Relaxed crystal structures

PbNb2O6 (R3m), relaxed in HSE06:
{"group": "R3m", "cell": {"a": 10.563, "c": 11.641}, "sites": [["Pb", "3a", 0, 0, 0], ["Pb", "3a", 0, 0, 0.2941], ["Pb", "3a", 0, 0, 0.633], ["Nb", "18c", 0.0181, 0.3382, 0.1433], ["O", "9b", 0.0939, 0.9061, 0.1357], ["O", "9b", 0.1543, 0.8457, 0.8002], ["O", "9b", 0.1802, 0.8198, 0.5208], ["O", "9b", 0.2343, 0.7657, 0.1804], ["O", "18c", 0.0012, 0.2871, 0.3256]]}

CaNb2O6 (Pbcn), relaxed in HSE06:
{"group": "Pbcn", "cell": {"a": 14.985, "b": 5.83, "c": 5.199}, "sites": [["Ca", "4c", 0, 0.216, 0.75], ["Nb", "8d", 0.1657, 0.3168, 0.2926], ["O", "8d", 0.0885, 0.1072, 0.3983], ["O", "8d", 0.1021, 0.4268, -0.0027], ["O", "8d", 0.2566, 0.1413, 0.1173]]}

Mg3Nb2O8 (Cmce), relaxed in HSE06:
{"group": "Cmce", "cell": {"a": 6.132, "b": 11.86, "c": 8.58}, "sites": [["Mg", "4a", 0, 0, 0], ["Mg", "8e", 0.25, 0.1306, 0.25], ["Nb", "8f", 0, 0.3757, 0.1172], ["O", "8f", 0, 0.2437, 0.2295], ["O", "8f", 0, 0.0002, 0.2424], ["O", "16g", 0.2605, 0.1157, 0.008]]}
